Relaxed point defects in ZnGeO3 (R-3)

Each is one defect in a periodic cell, named by the atoms that it adds and removes. Nearby atoms may have rearranged, and its site needn't be the most stable one. Unless it was free, the lattice is the bulk crystal's, which may come from another functional.

F in place of one O atom (FGe16O47Zn16, charge -1), loosely relaxed in r2SCAN+rVV10:
80
Lattice="-4.9571 -8.586 0 -9.9142 0 0 -4.9571 -2.862 -9.19" pbc="T T T"
Zn -14.923 -8.569 -8.686
Zn -9.902 -8.587 -8.706
Zn -7.461 -4.323 -8.744
Zn -12.354 -4.249 -8.704
O -9.066 -10.219 -8.09
O -13.871 -10.088 -7.994
O -11.725 -8.632 -7.951
O -14.004 -6.963 -7.963
O -9.067 -6.947 -7.97
O -11.423 -5.833 -7.968
O -6.442 -5.847 -8.011
O -14.189 -4.36 -7.965
O -9.275 -4.344 -8.006
O -11.442 -2.675 -8.032
O -6.647 -2.667 -8.032
O -16.717 -8.612 -7.888
Ge -5.04 -2.874 -7.156
Ge -9.884 -2.826 -7.077
Ge -12.382 -7.143 -7.04
Ge -7.439 -7.097 -7.02
Ge -12.387 -9.999 -6.767
Ge -14.864 -5.706 -6.767
Ge -9.906 -5.687 -6.775
Ge -17.316 -9.968 -6.518
O -5.72 -4.233 -5.952
O -10.728 -10.223 -5.881
O -8.287 -5.774 -5.906
O -10.559 -4.2 -5.86
O -8.334 -2.765 -5.898
O -15.464 -10.18 -5.78
O -12.992 -8.507 -5.818
O -15.815 -6.983 -5.837
O -10.881 -6.995 -5.831
O -13.25 -5.927 -5.836
O -8.109 -8.221 -5.688
F -13.594 -3.198 -5.591
Zn -9.917 -8.585 -5.099
Zn -14.834 -8.505 -5.062
Zn -12.255 -4.475 -4.952
Zn -7.445 -4.273 -5.034
Zn -9.919 -2.826 -4.182
Zn -12.391 -7.218 -4.114
Zn -7.45 -7.164 -4.108
Zn -5.011 -2.903 -4.068
O -11.411 -8.748 -3.384
O -6.458 -8.74 -3.362
O -14.224 -7.242 -3.366
O -6.604 -5.546 -3.361
O -6.819 -2.952 -3.364
O -4.106 -1.27 -3.386
O -9.284 -7.215 -3.337
O -11.572 -5.578 -3.334
O -4.018 -4.45 -3.312
O -8.991 -4.405 -3.335
O -11.752 -2.977 -3.349
O -9.047 -1.262 -3.342
Ge -2.486 -1.46 -2.462
Ge -4.981 -5.761 -2.422
Ge -9.937 -5.743 -2.413
Ge -7.446 -1.445 -2.426
Ge -14.874 -8.616 -2.153
Ge -9.924 -8.595 -2.164
Ge -12.429 -4.322 -2.112
Ge -7.466 -4.311 -2.146
O -8.299 -8.796 -1.265
O -5.661 -7.121 -1.284
O -5.925 -1.349 -1.27
O -13.241 -8.778 -1.244
O -10.603 -7.111 -1.238
O -13.383 -5.649 -1.204
O -8.427 -5.615 -1.225
O -10.796 -4.507 -1.217
O -5.839 -4.504 -1.233
O -8.09 -2.812 -1.224
O -3.156 -2.81 -1.237
O -10.894 -1.345 -1.239
Zn -7.467 -7.174 -0.468
Zn -9.915 -2.886 -0.469
Zn -4.983 -2.888 -0.452
Zn -12.405 -7.184 -0.306

F in place of one O atom (FGe38O113Zn38, charge +1), relaxed in r2SCAN+rVV10:
190
Lattice="7.4357 10.0169 4.595 12.3928 -1.431 -4.595 -4.9571 11.4479 -4.595" pbc="T T T"
O 5.762 10.202 -7.99
O 8.118 8.553 -7.921
O 8.419 11.301 -7.886
Ge 7.339 10.012 -7.112
Ge 9.989 11.529 -6.834
Ge 7.453 7.165 -6.737
Ge 4.942 11.46 -6.744
O 6.612 11.24 -5.85
O 9.278 12.931 -5.857
O 9.266 4.374 -5.83
O 6.475 5.859 -5.826
O 11.423 5.854 -5.824
O 4.113 6.98 -5.832
O 9.071 6.986 -5.828
O 1.835 8.657 -5.827
O 6.833 8.698 -5.82
O 11.744 8.663 -5.832
O 3.998 10.135 -5.833
F 9.058 10.139 -5.768
O 1.63 11.264 -5.829
O 11.534 11.28 -5.847
O 4.314 12.949 -5.821
O 6.471 14.42 -5.828
O 11.422 14.431 -5.842
O 9.062 15.55 -5.825
Zn 7.436 4.296 -5.057
Zn 12.396 4.297 -5.061
Zn 0.008 8.589 -5.06
Zn 4.962 8.587 -5.052
Zn 2.481 12.878 -5.052
Zn 7.452 12.878 -5.062
Zn 9.914 17.169 -5.056
Zn 12.401 12.892 -5.05
Zn 10.009 8.461 -4.935
Zn -2.463 10.019 -4.156
Zn 12.364 18.578 -4.17
Zn 12.409 1.43 -4.14
Zn 4.96 5.73 -4.134
Zn 9.912 5.686 -4.122
Zn 2.482 10.02 -4.129
Zn 7.385 9.998 -4.053
Zn 12.414 10.025 -4.12
Zn 4.962 14.313 -4.129
Zn 9.927 14.321 -4.125
O 8.402 -0.106 -3.352
O 8.301 3.048 -3.357
O 13.253 3.045 -3.358
O 5.94 4.181 -3.365
O 10.897 4.164 -3.358
O 3.134 5.66 -3.361
O 8.091 5.661 -3.357
O 13.048 5.653 -3.351
O 0.856 7.344 -3.36
O 5.817 7.354 -3.366
O -1.501 8.48 -3.357
O 3.449 8.472 -3.356
O 8.422 8.471 -3.362
O 13.363 8.465 -3.354
O 10.575 9.933 -3.364
O 0.654 9.957 -3.357
O 5.576 9.954 -3.361
O -1.624 11.643 -3.356
O 3.327 11.64 -3.353
O 8.298 11.615 -3.388
O 13.252 11.646 -3.363
O 0.971 12.77 -3.356
O 5.934 12.754 -3.37
O 10.892 12.764 -3.369
O 3.133 14.247 -3.358
O 8.094 14.235 -3.369
O -1.817 14.286 -3.415
O 13.054 14.255 -3.358
O 5.816 15.927 -3.355
O 10.784 15.937 -3.361
O 15.735 15.949 -3.357
O 8.415 17.052 -3.359
O 10.562 18.538 -3.358
O 10.582 1.356 -3.349
O 10.765 7.315 -3.33
O 13.383 17.082 -3.347
Ge 4.965 2.868 -2.457
Ge 14.878 2.894 -2.451
Ge 9.922 11.446 -2.456
Ge 9.921 2.861 -2.438
Ge 12.404 7.148 -2.428
Ge -2.468 7.163 -2.443
Ge 2.479 7.157 -2.446
Ge 7.436 7.156 -2.44
Ge 0.012 11.45 -2.44
Ge 4.949 11.458 -2.435
Ge 14.875 11.457 -2.444
Ge 2.485 15.747 -2.441
Ge 7.442 15.739 -2.445
Ge 12.406 15.753 -2.441
Ge 9.916 20.035 -2.442
Ge 4.966 0.001 -2.157
Ge 2.484 4.3 -2.155
Ge 7.444 4.295 -2.15
Ge 0.007 8.59 -2.156
Ge 7.438 12.877 -2.162
Ge 12.396 12.888 -2.151
Ge 17.354 12.888 -2.152
Ge 0.009 17.18 -2.156
Ge 12.393 4.291 -2.147
Ge 4.95 8.59 -2.144
Ge 9.918 8.586 -2.118
Ge 14.874 8.591 -2.15
Ge 2.478 12.89 -2.148
Ge 4.965 17.175 -2.144
Ge 9.919 17.174 -2.149
O 9.063 12.691 -1.256
O 4.324 1.504 -1.241
O 1.508 2.983 -1.231
O 6.47 2.98 -1.241
O -0.851 4.112 -1.234
O 4.112 4.113 -1.248
O 9.068 4.109 -1.235
O 1.829 5.795 -1.237
O 6.786 5.795 -1.238
O 11.746 5.788 -1.228
O 16.701 5.798 -1.238
O 3.985 7.276 -1.234
O 8.939 7.273 -1.226
O 13.906 7.274 -1.23
O 1.626 8.406 -1.235
O 6.584 8.412 -1.246
O 11.545 8.4 -1.226
O 16.5 8.407 -1.238
O 4.305 10.092 -1.229
O 9.262 10.092 -1.24
O 14.224 10.091 -1.238
O 1.503 11.575 -1.227
O 6.469 11.563 -1.247
O 11.424 11.565 -1.248
O 16.379 11.577 -1.234
O 4.104 12.703 -1.234
O 14.019 12.7 -1.237
O 1.829 14.387 -1.235
O 6.79 14.375 -1.243
O 11.747 14.387 -1.237
O 3.988 15.865 -1.229
O 8.95 15.855 -1.239
O 1.626 16.991 -1.233
O 6.589 16.987 -1.234
O 4.31 18.679 -1.231
O 6.467 20.158 -1.234
Zn 2.501 1.431 -0.532
Zn 4.958 5.731 -0.468
Zn 2.48 10.021 -0.455
Zn 7.435 10.023 -0.451
Zn 12.401 10.022 -0.46
Zn 17.343 10.031 -0.475
Zn 4.965 14.317 -0.462
Zn 9.918 14.307 -0.461
Zn 2.481 18.599 -0.468
Zn 9.918 5.722 -0.447
Zn 4.994 2.879 0.435
Zn 2.477 7.168 0.454
Zn 7.44 7.158 0.466
Zn 12.4 7.155 0.47
Zn 4.954 11.457 0.464
Zn 9.919 11.452 0.45
Zn 14.872 11.454 0.46
Zn 7.441 15.743 0.457
Zn 2.491 15.752 0.464
O 5.82 4.49 1.234
O 3.458 5.627 1.232
O 8.416 5.613 1.242
O 5.616 7.097 1.235
O 10.572 7.089 1.241
O 3.335 8.779 1.236
O 8.294 8.777 1.238
O 13.251 8.773 1.237
O 5.933 9.912 1.24
O 10.888 9.906 1.238
O 3.128 11.386 1.236
O 8.093 11.385 1.242
O 13.047 11.382 1.229
O 5.814 13.067 1.238
O 10.77 13.065 1.232
O 3.456 14.203 1.238
O 8.413 14.194 1.236
O 5.615 15.68 1.239
Ge 4.961 8.594 2.145
Ge 9.92 8.589 2.147
Ge 7.437 12.885 2.151
Ge 7.438 10.021 2.444
O 6.47 8.706 3.361
O 9.061 9.834 3.366
O 6.797 11.521 3.375

F in place of one O atom (FGe16O47Zn16, charge +1), loosely relaxed in HSE06:
80
Lattice="-4.9571 -8.586 0 -9.9142 0 0 -4.9571 -2.862 -9.19" pbc="T T T"
Zn -7.467 -4.305 -8.776
Zn -14.835 -8.56 -8.746
Zn -9.903 -8.584 -8.726
Zn -12.381 -4.29 -8.739
O -16.688 -8.595 -7.999
O -6.632 -2.665 -7.979
O -8.933 -10.161 -7.87
O -13.907 -10.12 -7.941
O -11.732 -8.646 -7.932
O -9.047 -6.953 -7.949
O -14 -6.937 -7.943
O -11.411 -5.835 -7.946
O -6.442 -5.8 -7.941
O -14.194 -4.316 -7.91
O -9.27 -4.347 -7.946
O -11.54 -2.654 -7.946
Ge -5.056 -2.862 -7.104
Ge -12.379 -7.142 -7.034
Ge -7.422 -7.111 -7.045
Ge -9.907 -2.857 -7.034
Ge -17.273 -9.924 -6.838
Ge -9.909 -5.712 -6.751
Ge -12.41 -9.992 -6.745
Ge -14.847 -5.705 -6.739
O -15.734 -10.187 -5.854
O -10.747 -10.226 -5.854
O -8.065 -8.524 -5.865
O -13.039 -8.504 -5.828
O -15.837 -7.012 -5.845
O -10.876 -7.025 -5.837
O -13.236 -5.898 -5.832
O -8.283 -5.901 -5.84
O -10.558 -4.216 -5.836
O -5.559 -4.181 -5.823
F -13.256 -2.735 -5.786
O -8.406 -2.728 -5.835
Zn -9.898 -8.586 -5.069
Zn -7.431 -4.287 -5.053
Zn -14.879 -8.574 -5.044
Zn -12.298 -4.421 -4.932
Zn -12.401 -7.209 -4.129
Zn -7.432 -7.151 -4.133
Zn -9.895 -2.865 -4.12
Zn -5.017 -2.895 -4.052
O -11.42 -8.739 -3.358
O -6.467 -8.715 -3.36
O -9.267 -7.243 -3.367
O -6.581 -5.533 -3.355
O -11.742 -2.958 -3.361
O -6.831 -2.941 -3.354
O -4.1 -1.274 -3.385
O -9.064 -1.239 -3.351
O -14.229 -7.226 -3.343
O -11.555 -5.576 -3.326
O -8.954 -4.436 -3.346
O -3.978 -4.425 -3.348
Ge -2.478 -1.45 -2.465
Ge -9.914 -5.751 -2.445
Ge -4.967 -5.735 -2.437
Ge -7.451 -1.442 -2.433
Ge -14.884 -8.591 -2.151
Ge -9.915 -8.609 -2.172
Ge -12.397 -4.305 -2.123
Ge -7.451 -4.304 -2.145
O -8.297 -8.798 -1.269
O -10.551 -7.113 -1.254
O -10.893 -1.324 -1.252
O -5.935 -1.325 -1.251
O -13.259 -8.783 -1.237
O -5.608 -7.098 -1.229
O -13.382 -5.611 -1.223
O -8.416 -5.619 -1.238
O -10.772 -4.5 -1.243
O -5.822 -4.488 -1.249
O -8.096 -2.804 -1.234
O -3.135 -2.804 -1.249
Zn -12.375 -7.167 -0.533
Zn -7.449 -7.174 -0.475
Zn -9.926 -2.873 -0.465
Zn -4.971 -2.874 -0.456

F in place of one O atom (FGe16O47Zn16, atomic moments summing to 0.8 μB), relaxed in HSE06:
80
Lattice="-4.9571 -8.586 0 -9.9142 0 0 -4.9571 -2.862 -9.19" pbc="T T T"
Zn -14.834 -8.557 -8.751
Zn -7.464 -4.307 -8.781
Zn -9.898 -8.58 -8.73
Zn -12.378 -4.286 -8.743
O -16.68 -8.59 -7.998
O -9.044 -6.95 -7.953
O -11.407 -5.832 -7.954
O -9.266 -4.344 -7.952
O -11.534 -2.653 -7.951
O -6.636 -2.665 -7.986
O -8.927 -10.155 -7.884
O -13.903 -10.115 -7.948
O -11.728 -8.643 -7.938
O -13.998 -6.938 -7.946
O -6.438 -5.799 -7.947
O -14.191 -4.319 -7.922
Ge -5.056 -2.858 -7.116
Ge -12.374 -7.139 -7.039
Ge -7.419 -7.106 -7.045
Ge -9.902 -2.853 -7.039
Ge -17.27 -9.922 -6.837
Ge -9.905 -5.71 -6.754
Ge -12.408 -9.987 -6.746
Ge -14.843 -5.702 -6.741
O -15.723 -10.182 -5.858
O -10.745 -10.219 -5.858
O -8.062 -8.517 -5.863
O -13.037 -8.498 -5.827
O -15.832 -7.008 -5.843
O -10.872 -7.022 -5.837
O -13.229 -5.893 -5.836
O -8.28 -5.894 -5.842
O -10.556 -4.213 -5.839
O -5.556 -4.178 -5.826
F -13.236 -2.727 -5.773
O -8.401 -2.727 -5.835
Zn -9.895 -8.584 -5.075
Zn -7.424 -4.284 -5.057
Zn -14.875 -8.571 -5.048
Zn -12.296 -4.416 -4.933
Zn -12.397 -7.207 -4.137
Zn -7.43 -7.152 -4.141
Zn -9.891 -2.865 -4.131
Zn -5.011 -2.894 -4.069
O -11.417 -8.738 -3.362
O -6.463 -8.715 -3.367
O -9.263 -7.242 -3.372
O -6.578 -5.537 -3.356
O -8.95 -4.436 -3.351
O -3.976 -4.424 -3.351
O -11.733 -2.958 -3.361
O -6.823 -2.942 -3.359
O -4.096 -1.276 -3.386
O -9.06 -1.242 -3.353
O -14.222 -7.226 -3.347
O -11.551 -5.579 -3.328
Ge -2.474 -1.449 -2.468
Ge -9.91 -5.75 -2.447
Ge -4.963 -5.735 -2.439
Ge -7.446 -1.444 -2.437
Ge -14.88 -8.592 -2.157
Ge -9.911 -8.61 -2.176
Ge -12.393 -4.305 -2.126
Ge -7.446 -4.305 -2.149
O -8.291 -8.794 -1.274
O -10.549 -7.114 -1.257
O -5.817 -4.488 -1.251
O -10.889 -1.323 -1.253
O -5.93 -1.326 -1.252
O -13.255 -8.784 -1.241
O -5.607 -7.1 -1.235
O -13.376 -5.611 -1.223
O -8.41 -5.619 -1.241
O -10.766 -4.497 -1.244
O -8.092 -2.806 -1.238
O -3.132 -2.803 -1.249
Zn -12.372 -7.169 -0.532
Zn -7.444 -7.173 -0.473
Zn -9.918 -2.871 -0.463
Zn -4.968 -2.874 -0.457

F in place of one O atom (FGe16O47Zn16, charge -1), loosely relaxed in HSE06:
80
Lattice="-4.9571 -8.586 0 -9.9142 0 0 -4.9571 -2.862 -9.19" pbc="T T T"
Zn -14.93 -8.572 -8.682
Zn -9.902 -8.591 -8.702
Zn -7.459 -4.327 -8.745
Zn -12.355 -4.247 -8.704
O -9.077 -10.231 -8.09
O -13.868 -10.088 -7.986
O -14.002 -6.966 -7.952
O -9.066 -6.945 -7.964
O -6.442 -5.856 -8.007
O -11.422 -5.833 -7.96
O -14.195 -4.361 -7.957
O -9.276 -4.345 -7.996
O -11.431 -2.68 -8.031
O -6.647 -2.668 -8.028
O -16.725 -8.613 -7.868
O -11.731 -8.626 -7.94
Ge -5.046 -2.872 -7.158
Ge -9.884 -2.825 -7.081
Ge -12.38 -7.137 -7.036
Ge -7.442 -7.091 -7.017
Ge -12.383 -10.002 -6.772
Ge -14.867 -5.708 -6.771
Ge -9.906 -5.69 -6.777
Ge -17.316 -9.98 -6.507
O -5.724 -4.235 -5.974
O -10.73 -10.223 -5.89
O -8.291 -5.769 -5.917
O -10.554 -4.2 -5.869
O -8.335 -2.76 -5.91
O -15.456 -10.179 -5.789
O -12.984 -8.509 -5.828
O -15.814 -6.983 -5.846
O -10.882 -6.99 -5.836
O -13.254 -5.927 -5.844
O -8.104 -8.214 -5.693
F -13.608 -3.209 -5.604
Zn -9.914 -8.583 -5.1
Zn -14.829 -8.501 -5.06
Zn -12.254 -4.471 -4.953
Zn -7.443 -4.27 -5.038
Zn -9.919 -2.823 -4.186
Zn -12.393 -7.215 -4.115
Zn -7.452 -7.163 -4.109
Zn -5.004 -2.899 -4.072
O -11.41 -8.748 -3.377
O -6.455 -8.744 -3.357
O -14.229 -7.242 -3.356
O -6.6 -5.545 -3.356
O -6.819 -2.951 -3.355
O -4.101 -1.263 -3.379
O -9.29 -7.213 -3.325
O -11.569 -5.572 -3.328
O -4.017 -4.452 -3.301
O -8.986 -4.407 -3.331
O -11.757 -2.973 -3.339
O -9.041 -1.258 -3.333
Ge -2.486 -1.455 -2.458
Ge -4.981 -5.758 -2.417
Ge -9.935 -5.738 -2.411
Ge -7.442 -1.444 -2.422
Ge -14.876 -8.618 -2.152
Ge -9.926 -8.596 -2.163
Ge -12.431 -4.325 -2.112
Ge -7.465 -4.315 -2.149
O -13.245 -8.783 -1.254
O -8.304 -8.796 -1.271
O -5.657 -7.121 -1.294
O -5.924 -1.347 -1.278
O -10.599 -7.109 -1.249
O -13.384 -5.648 -1.208
O -8.429 -5.613 -1.23
O -10.8 -4.509 -1.224
O -5.843 -4.505 -1.237
O -8.085 -2.816 -1.235
O -3.15 -2.811 -1.246
O -10.894 -1.345 -1.248
Zn -7.466 -7.175 -0.463
Zn -9.913 -2.887 -0.465
Zn -4.981 -2.887 -0.45
Zn -12.406 -7.19 -0.293
